Relaxed structures from a DFT study of these cases:
- trimethylindium adsorbed on a full inhibitor layer of butanethiol (bound by BuSH → C4H9S* + ½ H2; 5.9 per nm²) on bare Mo(110)
- the reaction InMe3 → InMe2* + Me* (InMe3 = trimethylindium) at a full inhibitor layer of butanethiol (bound by BuSH → C4H9S* + ½ H2; 5.9 per nm²) on bare Mo(110)
- the reaction [C4H9S]* + InMe3 → Me* + [C4H9S]InMe2 (InMe3 = trimethylindium) at a full inhibitor layer of butanethiol (bound by BuSH → C4H9S* + ½ H2; 5.9 per nm²) on bare Mo(110)
- trimethylindium adsorbed on a full inhibitor layer of butanethiol (bound by BuSH → C4H9S* + ½ H2; 5.9 per nm²), less one molecule per cell, on bare Mo(110)
- the reaction [C4H9S]* + InMe3 → Me* + [C4H9S]InMe2* (InMe3 = trimethylindium) at a full inhibitor layer of butanethiol (bound by BuSH → C4H9S* + ½ H2; 5.9 per nm²), less one molecule per cell, on bare Mo(110)
- the reaction InMe3 → InMe2* + Me* (InMe3 = trimethylindium) at a full inhibitor layer of butanethiol (bound by BuSH → C4H9S* + ½ H2; 5.9 per nm²), less one molecule per cell, on bare Mo(110)

They can include metastable forms and reference structures, such as a clean host or a free molecule. Learned potentials proposed many of the starting structures, and made any amorphous part.

A slab (C35H81InMo88S8), relaxed in r2SCAN+rVV10 with the first 44 atoms held:
213
Lattice="12.9631 0 0 -6.1003 11.8623 0 0 0 30" pbc="T T F"
Mo 6.482 0 6
Mo 9.15 0.539 6
Mo 11.819 1.078 6
Mo 1.525 1.618 6
Mo 4.194 2.157 6
Mo 6.863 2.696 6
Mo 9.532 3.235 6
Mo -0.762 3.774 6
Mo 1.906 4.314 6
Mo 4.575 4.853 6
Mo 7.244 5.392 6
Mo -3.05 5.931 6
Mo -0.381 6.47 6
Mo 2.288 7.01 6
Mo 4.957 7.549 6
Mo 7.625 8.088 6
Mo -2.669 8.627 6
Mo 0 9.166 6
Mo 2.669 9.706 6
Mo 5.338 10.245 6
Mo -4.957 10.784 6
Mo -2.288 11.323 6
Mo 0 0 8.223
Mo 2.669 0.539 8.223
Mo 5.338 1.078 8.223
Mo 8.007 1.618 8.223
Mo 10.676 2.157 8.223
Mo 0.381 2.696 8.223
Mo 3.05 3.235 8.223
Mo 5.719 3.774 8.223
Mo 8.388 4.314 8.223
Mo -1.906 4.853 8.223
Mo 0.763 5.392 8.223
Mo 3.431 5.931 8.223
Mo 6.1 6.47 8.223
Mo 8.769 7.01 8.223
Mo -1.525 7.549 8.223
Mo 1.144 8.088 8.223
Mo 3.813 8.627 8.223
Mo 6.482 9.166 8.223
Mo -3.813 9.706 8.223
Mo -1.144 10.245 8.223
Mo 1.525 10.784 8.223
Mo 4.194 11.323 8.223
Mo 9.147 0.542 10.45
Mo 11.792 1.097 10.426
Mo 1.538 1.594 10.443
Mo 6.837 2.724 10.442
Mo 1.882 4.337 10.434
Mo 7.253 5.379 10.441
Mo -3.059 5.951 10.441
Mo 2.659 9.726 10.44
Mo 5.362 10.223 10.426
Mo -2.305 11.337 10.426
Mo 0.393 11.846 10.439
Mo 4.184 2.161 10.459
Mo 9.541 3.231 10.461
Mo -0.772 3.772 10.459
Mo 4.551 4.855 10.466
Mo -0.379 6.47 10.477
Mo 2.295 7.002 10.46
Mo 4.964 7.544 10.462
Mo 7.608 8.09 10.45
Mo -2.657 8.615 10.461
Mo 0.013 9.165 10.467
Mo -4.947 10.78 10.458
Mo 7.994 1.608 12.542
Mo 5.33 1.047 12.569
Mo 0.379 2.65 12.566
Mo 3.073 3.247 12.598
Mo 8.398 4.331 12.646
Mo -1.934 4.802 12.583
Mo 6.133 6.489 12.59
Mo 1.135 8.059 12.622
Mo 3.847 8.651 12.569
Mo -3.791 9.699 12.57
Mo -1.127 10.24 12.579
Mo 4.238 11.275 12.58
Mo 6.854 11.858 12.575
Mo 10.659 2.122 12.7
Mo 5.765 3.749 12.716
Mo 0.804 5.405 12.665
Mo 3.39 5.885 12.679
Mo 8.784 6.979 12.651
Mo -1.538 7.554 12.711
Mo 6.515 9.171 12.685
Mo 1.542 10.798 12.748
Mo 2.657 0.522 12.785
S 9.149 0.524 14.339
S -0.451 4.034 14.347
S 4.627 7.245 14.343
S 4.012 1.984 14.391
S 0.208 9.509 14.428
S -4.856 11.012 14.417
S 7.25 3.687 14.707
S -2.844 6.75 14.673
H 7.348 5.969 15.568
H -2.687 8.976 15.649
H 0.853 0.879 15.991
C 7.175 4.989 16.023
C -2.954 7.995 16.05
H 0.339 11.318 15.952
H 4.014 3.64 16.073
H 1.811 4.644 16.103
C 0.164 10.253 16.131
C -5.128 11.664 16.148
C 9.156 0.664 16.184
C 3.923 2.554 16.167
C -0.293 4.221 16.177
C 4.404 7.298 16.171
H 11.246 1.132 16.308
H 0.803 6.066 16.257
H 3.346 7.522 16.328
H 8.185 1.097 16.441
H 10.184 2.534 16.383
H 6.157 4.956 16.422
H -4.005 8.022 16.359
H 6.337 8.198 16.391
H 2.91 2.32 16.506
H -1.23 4.68 16.504
H 4.612 6.292 16.543
H 5.001 9.333 16.495
H -0.866 10.129 16.474
H 6.874 11.247 16.465
H 5.97 2.115 16.594
H -0.246 3.201 16.562
C 0.914 5.031 16.602
H 3.109 11.5 16.553
C 10.298 1.498 16.722
H 9.195 4.79 16.702
H 2.164 9.7 16.679
H -3.054 11.609 16.687
H -1.007 7.553 16.819
C 5.323 8.328 16.796
C 4.995 1.994 17.08
C 8.184 4.665 17.111
C 1.156 9.671 17.112
C -4.023 11.345 17.129
H 4.846 0.92 17.232
C -2.043 7.544 17.179
H 0.933 8.613 17.289
H -3.995 10.267 17.312
H 8.089 3.606 17.384
H -2.268 6.499 17.421
C 1.079 4.972 18.119
H 8.127 6.576 18.105
C 10.323 1.426 18.249
H 5.158 3.791 18.241
H 3.207 5.384 18.204
H -1.953 9.428 18.218
H 1.268 11.509 18.221
H 1.93 1.307 18.26
C 5.377 8.207 18.315
C 1.881 0.227 18.449
C 4.996 2.722 18.424
H 1.178 3.924 18.426
C 8.007 5.516 18.362
H 2.195 6.818 18.361
C -2.159 8.379 18.449
C 1.117 10.445 18.429
H 10.429 0.376 18.55
H -0.551 1.927 18.533
H 7.306 9.163 18.51
H 9.352 1.752 18.639
H -1.639 3.309 18.639
H 0.163 5.34 18.596
C 2.275 5.761 18.632
H 5.709 7.199 18.577
H 6.979 5.404 18.726
H 4.363 8.308 18.725
H 0.869 0.034 18.822
H -3.196 8.348 18.807
H 5.943 10.253 18.763
H 7.052 2.266 18.927
C 11.431 2.251 18.886
H 4.005 2.642 18.889
C 6.304 9.235 18.944
H 0.115 10.36 18.863
H 3.167 10.135 19.048
H 10.009 5.225 19.145
H -0.186 7.895 19.209
H -2.184 11.819 19.153
C 6.06 2.209 19.384
C 2.156 9.977 19.434
C 8.972 5.137 19.476
C -3.207 11.705 19.519
C -1.223 7.905 19.554
H 2.041 8.909 19.644
H 5.882 1.166 19.655
H 2.353 5.696 19.719
H 8.816 4.101 19.79
H -3.335 10.663 19.821
H -1.47 6.891 19.876
H 11.42 2.159 19.974
H 6.395 9.102 20.023
H 6.084 2.798 20.304
H 4.907 5.486 20.341
H 2.788 0.465 20.41
H 8.847 5.773 20.355
H -1.275 8.553 20.433
H 2.075 10.513 20.382
H 6.261 6.47 20.934
C 5.287 6.055 21.191
H 4.528 10.208 21.233
H 1.144 7.43 21.384
In 3.866 7.597 21.763
H 5.414 5.362 22.027
H 1.677 5.964 22.216
C 1.801 7.046 22.166
C 4.518 9.632 22.16
H 5.528 9.642 22.572
H 3.842 10.123 22.86
H 1.478 7.484 23.113

A slab (C35H81InMo88S8), relaxed in r2SCAN+rVV10 with the first 44 atoms held:
213
Lattice="12.9631 0 0 -6.1003 11.8623 0 0 0 30" pbc="T T F"
Mo 6.482 0 6
Mo 9.15 0.539 6
Mo 11.819 1.078 6
Mo 1.525 1.618 6
Mo 4.194 2.157 6
Mo 6.863 2.696 6
Mo 9.532 3.235 6
Mo -0.762 3.774 6
Mo 1.906 4.314 6
Mo 4.575 4.853 6
Mo 7.244 5.392 6
Mo -3.05 5.931 6
Mo -0.381 6.47 6
Mo 2.288 7.01 6
Mo 4.957 7.549 6
Mo 7.625 8.088 6
Mo -2.669 8.627 6
Mo 0 9.166 6
Mo 2.669 9.706 6
Mo 5.338 10.245 6
Mo -4.957 10.784 6
Mo -2.288 11.323 6
Mo 0 0 8.223
Mo 2.669 0.539 8.223
Mo 5.338 1.078 8.223
Mo 8.007 1.618 8.223
Mo 10.676 2.157 8.223
Mo 0.381 2.696 8.223
Mo 3.05 3.235 8.223
Mo 5.719 3.774 8.223
Mo 8.388 4.314 8.223
Mo -1.906 4.853 8.223
Mo 0.763 5.392 8.223
Mo 3.431 5.931 8.223
Mo 6.1 6.47 8.223
Mo 8.769 7.01 8.223
Mo -1.525 7.549 8.223
Mo 1.144 8.088 8.223
Mo 3.813 8.627 8.223
Mo 6.482 9.166 8.223
Mo -3.813 9.706 8.223
Mo -1.144 10.245 8.223
Mo 1.525 10.784 8.223
Mo 4.194 11.323 8.223
Mo 11.789 1.098 10.425
Mo 1.541 1.593 10.44
Mo 6.836 2.724 10.44
Mo 1.882 4.339 10.435
Mo 7.253 5.377 10.44
Mo -3.06 5.952 10.437
Mo 7.606 8.091 10.449
Mo 2.658 9.726 10.438
Mo 5.361 10.222 10.428
Mo -2.304 11.337 10.426
Mo 0.392 11.847 10.441
Mo 9.147 0.544 10.451
Mo 4.185 2.159 10.46
Mo 9.543 3.231 10.462
Mo -0.772 3.772 10.456
Mo 4.549 4.859 10.465
Mo -0.378 6.471 10.478
Mo 2.296 7.004 10.462
Mo 4.966 7.545 10.46
Mo -2.659 8.616 10.461
Mo 0.012 9.165 10.468
Mo -4.949 10.779 10.456
Mo 8 1.612 12.54
Mo 5.327 1.047 12.572
Mo 0.386 2.646 12.556
Mo 3.078 3.249 12.598
Mo 8.392 4.33 12.646
Mo -1.938 4.812 12.573
Mo 6.135 6.488 12.581
Mo 8.787 6.977 12.646
Mo 1.133 8.06 12.621
Mo 3.839 8.654 12.565
Mo -3.792 9.695 12.567
Mo -1.126 10.239 12.58
Mo 4.237 11.282 12.579
Mo 6.849 11.856 12.567
Mo 10.665 2.13 12.716
Mo 5.766 3.75 12.712
Mo 0.799 5.398 12.667
Mo 3.394 5.893 12.679
Mo -1.541 7.556 12.716
Mo 6.511 9.17 12.702
Mo 2.648 0.513 12.782
Mo 1.542 10.801 12.755
S 9.143 0.525 14.341
S -0.501 3.987 14.334
S 4.654 7.275 14.343
S 3.977 1.959 14.391
S 0.209 9.51 14.432
S -4.885 10.994 14.415
S 7.235 3.691 14.712
S -2.852 6.75 14.675
H 7.278 5.981 15.556
H -2.726 8.978 15.654
H 0.815 0.875 15.97
C 7.116 5.001 16.015
H 0.293 11.315 15.958
H 3.926 3.592 16.098
H 1.742 4.681 16.092
C -2.992 7.994 16.051
C 0.126 10.249 16.136
C -5.191 11.659 16.135
C 9.122 0.665 16.188
C 3.853 2.503 16.174
C -0.352 4.207 16.158
H 0.694 6.083 16.177
C 4.399 7.323 16.167
H 3.334 7.53 16.298
H -4.048 8.014 16.342
H 8.137 1.077 16.428
H 11.199 1.175 16.355
H 10.109 2.557 16.366
H 6.09 4.952 16.392
H 6.795 11.263 16.425
H 2.842 2.245 16.502
H -1.302 4.645 16.476
H 4.613 6.322 16.545
H 6.315 8.237 16.483
H 4.969 9.365 16.465
H -0.911 10.117 16.456
H 5.904 2.071 16.571
H -0.271 3.198 16.566
C 0.828 5.064 16.563
H 3.094 11.505 16.563
C 10.234 1.534 16.735
H 9.123 4.852 16.744
H 2.116 9.702 16.734
H -3.133 11.56 16.733
C 5.277 8.372 16.818
H -1.055 7.568 16.858
C 4.936 1.945 17.072
C 8.106 4.709 17.128
C 1.099 9.684 17.146
C -4.121 11.324 17.149
H 4.796 0.869 17.224
C -2.098 7.555 17.198
H 0.868 8.631 17.34
H -4.125 10.248 17.343
H 8.028 3.651 17.408
H -2.321 6.51 17.444
C 0.973 5.068 18.083
H 7.995 6.627 18.103
H 5.106 3.742 18.236
H 3.09 5.516 18.19
H 2.057 6.94 18.248
H -2.037 9.449 18.219
H 1.199 11.544 18.207
H 1.834 1.301 18.258
C 10.226 1.506 18.264
C 5.213 8.299 18.34
C 4.98 2.668 18.417
H 1.089 4.035 18.43
C 7.88 5.569 18.366
C 1.036 10.488 18.444
C 1.765 0.223 18.457
H 0.042 5.433 18.533
C -2.242 8.401 18.458
H 10.317 0.466 18.6
H 9.25 1.851 18.623
H -0.65 2.003 18.581
H -1.73 3.395 18.615
C 2.143 5.902 18.579
H 6.842 5.449 18.699
H 5.58 7.322 18.668
H 4.169 8.353 18.664
H 7.076 9.341 18.71
H 5.659 10.389 18.71
H 0.742 0.049 18.81
H 7.05 2.179 18.77
H -3.287 8.37 18.794
C 11.325 2.345 18.9
H 4.002 2.558 18.915
H 0.02 10.423 18.852
C 6.024 9.401 19.005
H 3.064 10.18 19.129
H 9.861 5.307 19.211
H -2.319 11.84 19.231
C 6.103 2.164 19.314
H -0.282 7.939 19.267
C 8.815 5.209 19.513
C 2.043 10.048 19.495
H 5.925 1.137 19.641
C -1.327 7.945 19.588
C -3.354 11.698 19.555
H 2.207 5.902 19.669
H 8.663 4.173 19.828
H 1.917 8.994 19.755
H -3.47 10.647 19.83
H -1.577 6.933 19.913
H 11.293 2.29 19.99
H 4.731 5.396 20.067
H 5.977 9.338 20.094
H 6.228 2.783 20.206
H 1.326 2.562 20.311
H 8.656 5.851 20.381
H 1.942 10.633 20.411
H 2.591 0.432 20.456
H -1.404 8.602 20.457
H 1.03 4.14 21.046
C 4.759 5.179 21.136
C 1.513 3.175 21.195
H 5.799 5.089 21.451
In 3.651 3.357 21.551
H 4.306 6.027 21.653
H 4.617 0.805 21.891
H 1.05 2.671 22.046
C 4.641 1.688 22.532
H 5.68 1.919 22.764
H 4.119 1.438 23.458

A slab (C35H81InMo88S8), relaxed in r2SCAN+rVV10 with the first 44 atoms held:
213
Lattice="12.9631 0 0 -6.1003 11.8623 0 0 0 30" pbc="T T F"
Mo 6.482 0 6
Mo 9.15 0.539 6
Mo 11.819 1.078 6
Mo 1.525 1.618 6
Mo 4.194 2.157 6
Mo 6.863 2.696 6
Mo 9.532 3.235 6
Mo -0.762 3.774 6
Mo 1.906 4.314 6
Mo 4.575 4.853 6
Mo 7.244 5.392 6
Mo -3.05 5.931 6
Mo -0.381 6.47 6
Mo 2.288 7.01 6
Mo 4.957 7.549 6
Mo 7.625 8.088 6
Mo -2.669 8.627 6
Mo 0 9.166 6
Mo 2.669 9.706 6
Mo 5.338 10.245 6
Mo -4.957 10.784 6
Mo -2.288 11.323 6
Mo 0 0 8.223
Mo 2.669 0.539 8.223
Mo 5.338 1.078 8.223
Mo 8.007 1.618 8.223
Mo 10.676 2.157 8.223
Mo 0.381 2.696 8.223
Mo 3.05 3.235 8.223
Mo 5.719 3.774 8.223
Mo 8.388 4.314 8.223
Mo -1.906 4.853 8.223
Mo 0.763 5.392 8.223
Mo 3.431 5.931 8.223
Mo 6.1 6.47 8.223
Mo 8.769 7.01 8.223
Mo -1.525 7.549 8.223
Mo 1.144 8.088 8.223
Mo 3.813 8.627 8.223
Mo 6.482 9.166 8.223
Mo -3.813 9.706 8.223
Mo -1.144 10.245 8.223
Mo 1.525 10.784 8.223
Mo 4.194 11.323 8.223
Mo 9.525 3.237 10.424
Mo -0.738 3.75 10.446
Mo 4.556 4.848 10.437
Mo 2.291 7.031 10.432
Mo 7.63 8.098 10.449
Mo -2.641 8.601 10.414
Mo -0.01 9.174 10.423
Mo -4.953 10.746 10.403
Mo -2.312 11.347 10.389
Mo 6.496 0.01 10.466
Mo 9.134 0.532 10.489
Mo 11.83 1.066 10.455
Mo 1.526 1.616 10.467
Mo 4.193 2.162 10.479
Mo 6.852 2.73 10.465
Mo 1.893 4.312 10.475
Mo 7.24 5.397 10.458
Mo -3.033 5.932 10.46
Mo -0.372 6.466 10.478
Mo 4.97 7.57 10.48
Mo 2.652 9.714 10.477
Mo 5.326 10.228 10.468
Mo -1.207 10.248 12.49
Mo 12.921 0.025 12.584
Mo 2.598 0.476 12.587
Mo 5.343 1.066 12.593
Mo 10.698 2.207 12.576
Mo -1.946 4.841 12.576
Mo 0.817 5.359 12.631
Mo 3.477 5.833 12.587
Mo 6.162 6.502 12.593
Mo 8.783 7.012 12.573
Mo 1.147 8.067 12.637
Mo -3.817 9.741 12.566
Mo 8.042 1.569 12.671
Mo 3.12 3.213 12.741
Mo 5.812 3.805 12.658
Mo 8.407 4.302 12.663
Mo -1.513 7.574 12.712
Mo 3.898 8.609 12.684
Mo 1.43 10.727 12.743
Mo 4.128 11.297 12.652
Mo 0.406 2.788 12.798
Mo 6.542 9.218 12.787
S 12.091 1.376 14.382
S 3.737 1.497 14.414
S -2.672 6.206 14.432
S -0.199 9.258 14.361
S 8.698 0.102 14.52
C 3.85 4.453 14.507
H 4.062 5.561 14.581
S 5.343 8.08 14.589
S 7.239 3.545 14.664
C 0.463 4.13 14.658
H 0.737 5.222 14.721
S -4.905 10.162 14.662
H 4.777 4.039 14.918
In 2.389 7.286 14.885
H -0.52 4.064 15.13
H 3.065 4.254 15.243
H 1.204 3.665 15.316
H -3.44 8.58 15.712
H 6.107 5.29 15.932
H 7.855 5.557 15.887
H -0.791 6.195 15.901
H 7.847 8.095 15.943
C 7.079 4.803 16.042
C -4.427 8.942 15.997
C 12.27 0.833 16.131
C 3.001 1.286 16.095
H 2.059 1.841 16.059
C -1.838 6.452 16.077
H 4.192 9.487 16.139
H 5.927 9.842 16.136
C -0.469 9.865 16.107
H -0.182 10.919 16.057
H 11.517 0.046 16.223
H 2.764 0.224 16.181
H 0.287 0.35 16.159
C 8.349 0.788 16.218
H 7.271 0.972 16.235
H 8.84 1.764 16.179
C 5.19 9.04 16.19
H -1.555 9.813 16.237
H -1.899 7.516 16.304
H 10.45 4.577 16.877
C 2.381 6.51 16.926
H 3.154 5.745 17.018
H 1.354 9.188 16.995
H -0.144 2.685 17.101
H 4.165 2.816 17.063
H 1.408 6.045 17.103
H 0.041 8.045 17.126
H 4.826 1.195 17.23
C 3.889 1.767 17.224
C -0.84 1.851 17.242
H 11.113 2.279 17.242
C -2.445 5.626 17.187
C 0.277 9.111 17.179
H 4.76 7.264 17.312
H -3.725 10.465 17.337
H 3.779 11.621 17.336
C 8.815 0 17.423
H 6.576 3.194 17.373
C 7.202 4.094 17.38
H 9.493 5.965 17.373
C 5.362 8.169 17.415
C -4.413 9.611 17.359
H 8.232 3.743 17.515
H 6.398 7.833 17.492
H 2.188 10.908 17.491
H 7.563 10.033 17.58
H 2.543 7.285 17.673
H -2.995 8.288 18.29
H -0.687 5.193 18.353
H 0.458 0.726 18.521
H 2.247 2.199 18.537
H 5.746 5.254 18.452
C -1.628 5.744 18.472
H 7.367 5.904 18.534
H 8.303 7.814 18.521
C -3.996 8.684 18.496
C -0.551 1.149 18.57
C 3.177 1.62 18.566
H 9.144 1.752 18.624
C 6.799 4.967 18.563
H -1.346 6.792 18.625
H 3.925 9.252 18.589
C -0.045 9.627 18.58
H 0.209 10.692 18.647
H 11.736 0.293 18.67
H 2.881 0.573 18.702
C 8.583 0.813 18.699
H 7.527 1.106 18.75
C 4.958 8.897 18.694
H -1.127 9.564 18.746
H 5.572 9.799 18.811
H 10.219 4.227 19.53
H 1.771 8.893 19.517
H 4.278 3.133 19.65
H 0.411 7.787 19.637
C 4.022 2.075 19.744
H -0.062 2.943 19.69
C -2.389 5.247 19.69
C 0.689 8.843 19.662
H 4.957 1.51 19.797
C -0.675 2.043 19.793
H 4.443 7.137 19.847
C -4.011 9.379 19.85
H 11.256 2.362 19.943
C 7.015 4.282 19.906
H 9.698 5.874 19.876
C 5.079 8.023 19.934
H -3.324 10.23 19.862
C 8.973 0.083 19.976
H 6.474 3.336 19.954
H 3.924 11.649 19.959
H 8.071 4.06 20.066
H 6.107 7.677 20.07
H -5.01 9.761 20.08
H 2.279 11.039 20.11
H -1.772 5.249 20.591
H -0.355 1.523 20.698
H 3.498 1.942 20.692
H 6.674 4.905 20.736
H -3.718 8.703 20.656
H 0.467 9.228 20.659
H 4.784 8.562 20.836
H 8.82 0.714 20.854

A slab (C32H72Mo88S8), relaxed in r2SCAN+rVV10 with the first 44 atoms held:
200
Lattice="12.9631 0 0 -6.1003 11.8623 0 0 0 27.5" pbc="T T F"
Mo 6.482 0 6
Mo 9.15 0.539 6
Mo 11.819 1.078 6
Mo 1.525 1.618 6
Mo 4.194 2.157 6
Mo 6.863 2.696 6
Mo 9.532 3.235 6
Mo -0.762 3.774 6
Mo 1.906 4.314 6
Mo 4.575 4.853 6
Mo 7.244 5.392 6
Mo -3.05 5.931 6
Mo -0.381 6.47 6
Mo 2.288 7.01 6
Mo 4.957 7.549 6
Mo 7.625 8.088 6
Mo -2.669 8.627 6
Mo 0 9.166 6
Mo 2.669 9.706 6
Mo 5.338 10.245 6
Mo -4.957 10.784 6
Mo -2.288 11.323 6
Mo 0 0 8.223
Mo 2.669 0.539 8.223
Mo 5.338 1.078 8.223
Mo 8.007 1.618 8.223
Mo 10.676 2.157 8.223
Mo 0.381 2.696 8.223
Mo 3.05 3.235 8.223
Mo 5.719 3.774 8.223
Mo 8.388 4.314 8.223
Mo -1.906 4.853 8.223
Mo 0.763 5.392 8.223
Mo 3.431 5.931 8.223
Mo 6.1 6.47 8.223
Mo 8.769 7.01 8.223
Mo -1.525 7.549 8.223
Mo 1.144 8.088 8.223
Mo 3.813 8.627 8.223
Mo 6.482 9.166 8.223
Mo -3.813 9.706 8.223
Mo -1.144 10.245 8.223
Mo 1.525 10.784 8.223
Mo 4.194 11.323 8.223
Mo 6.487 0.004 10.441
Mo 9.164 0.537 10.434
Mo 1.543 1.595 10.432
Mo 6.86 2.692 10.449
Mo -0.752 3.767 10.442
Mo 1.904 4.323 10.435
Mo 4.547 4.882 10.41
Mo 7.259 5.389 10.441
Mo 2.666 9.722 10.426
Mo 11.826 1.073 10.461
Mo 4.203 2.158 10.477
Mo 9.535 3.264 10.483
Mo 9.898 5.919 10.465
Mo -0.406 6.447 10.482
Mo 2.283 7.028 10.462
Mo 4.964 7.563 10.455
Mo 7.632 8.12 10.456
Mo -2.654 8.624 10.465
Mo 0.003 9.158 10.452
Mo 5.323 10.24 10.461
Mo -4.976 10.774 10.452
Mo -2.283 11.308 10.495
Mo 5.717 3.811 12.537
Mo 0.003 0.046 12.617
Mo 2.615 0.519 12.591
Mo 8.003 1.55 12.566
Mo 10.682 2.131 12.613
Mo 0.376 2.709 12.554
Mo 3.099 3.271 12.627
Mo 0.83 5.466 12.621
Mo 3.413 5.901 12.62
Mo 6.095 6.482 12.609
Mo 8.733 6.959 12.568
Mo -1.489 7.579 12.613
Mo 1.16 8.112 12.575
Mo 6.5 9.151 12.639
Mo -1.062 10.317 12.623
Mo 1.53 10.778 12.587
Mo 4.161 11.271 12.619
Mo 3.812 8.647 12.662
Mo 5.333 1.091 12.78
Mo 8.32 4.239 12.783
Mo -1.926 4.815 12.816
Mo -3.82 9.72 12.808
S 6.84 2.756 14.362
S -0.125 4.178 14.38
S 9.424 5.618 14.429
S 4.608 7.136 14.45
S 11.183 0.691 14.501
S 3.481 1.746 14.517
S -2.076 9.163 14.471
S 7.576 9.873 14.711
H 9.082 0.664 15.599
H 1.388 1.713 15.674
H 3.753 5.264 15.714
H 7.172 7.732 15.768
H 3.77 10.169 15.769
H -1.488 11.032 15.847
H 2.209 0.176 15.864
C 2.349 1.256 15.917
H -4.097 8.226 15.897
C 10.084 0.428 15.971
C 3.946 6.306 15.989
C 7.835 8.566 16.007
H 5.356 3.303 16.131
H 1.479 3.927 16.065
C 0.413 4.161 16.136
C -1.99 10.09 16.078
C 6.427 3.083 16.151
H 2.993 6.799 16.195
C 9.393 5.514 16.265
H -3.038 10.303 16.301
H 10.777 3.884 16.388
H 6.969 3.998 16.397
H 0.759 6.252 16.438
H 9.109 3.402 16.52
C 4.047 10.893 16.546
H -0.099 3.312 16.601
H 8.371 5.775 16.554
H -2.914 6.321 16.606
H 10.383 1.178 16.708
H 6.169 1.068 16.847
C 9.819 4.177 16.826
H 5.078 10.664 16.835
C 0.19 5.44 16.905
H -0.861 5.74 16.857
H 5.864 5.935 16.867
H 7.803 1.675 17.024
C 6.75 1.959 17.113
C 4.921 6.422 17.142
H -0.268 9.255 17.076
H 3.101 2.782 17.23
C -1.344 9.378 17.246
C 2.904 1.702 17.252
H 5.157 7.477 17.319
H 3.875 1.22 17.418
H -1.762 8.371 17.361
C 7.582 9.129 17.395
H 2.092 10.983 17.441
H 6.511 9.308 17.533
H -4.904 10.113 17.485
H 2.87 8.607 17.64
C 3.119 10.752 17.75
H 4.131 4.742 18.224
H 1.021 1.901 18.275
C 9.924 4.245 18.348
H -1.215 11.219 18.324
H 1.742 0.311 18.41
C 1.976 1.381 18.418
H 1.66 4.913 18.38
C 0.616 5.244 18.357
C 4.372 5.794 18.419
H 7.608 7.243 18.436
H -3.799 8.045 18.372
C 3.167 9.364 18.37
C 8.091 8.223 18.512
C -1.604 10.211 18.503
H 3.388 11.501 18.505
C 6.46 2.39 18.551
H 11.314 2.596 18.592
H 5.406 2.681 18.636
H -2.324 5.029 18.622
H -2.687 10.331 18.621
H 9.62 2.137 18.744
H 3.428 6.285 18.679
H 4.179 9.119 18.706
H 7.039 3.296 18.763
H 0.031 4.428 18.797
H 8.96 4.563 18.763
H 1.014 7.333 18.757
C 10.342 2.923 18.975
C 0.446 6.505 19.186
H -0.603 6.81 19.207
H 2.503 9.281 19.233
H 6.214 0.416 19.425
H 6.291 5.423 19.362
H 7.843 1.056 19.562
C 6.787 1.329 19.592
C 5.332 5.892 19.596
H 0.063 9.5 19.699
C 2.585 1.769 19.759
H 2.811 2.839 19.79
C -1.015 9.656 19.789
H 3.521 1.23 19.93
H 5.53 6.935 19.853
C 7.845 8.816 19.893
H -1.469 8.698 20.05
H -4.595 9.77 20.008
H 10.418 2.999 20.062
H 6.781 9.009 20.053
H 0.776 6.367 20.218
H 4.929 5.399 20.483
H 1.913 1.545 20.59
H 6.562 1.683 20.6
H -1.186 10.34 20.624
H 8.187 8.15 20.688
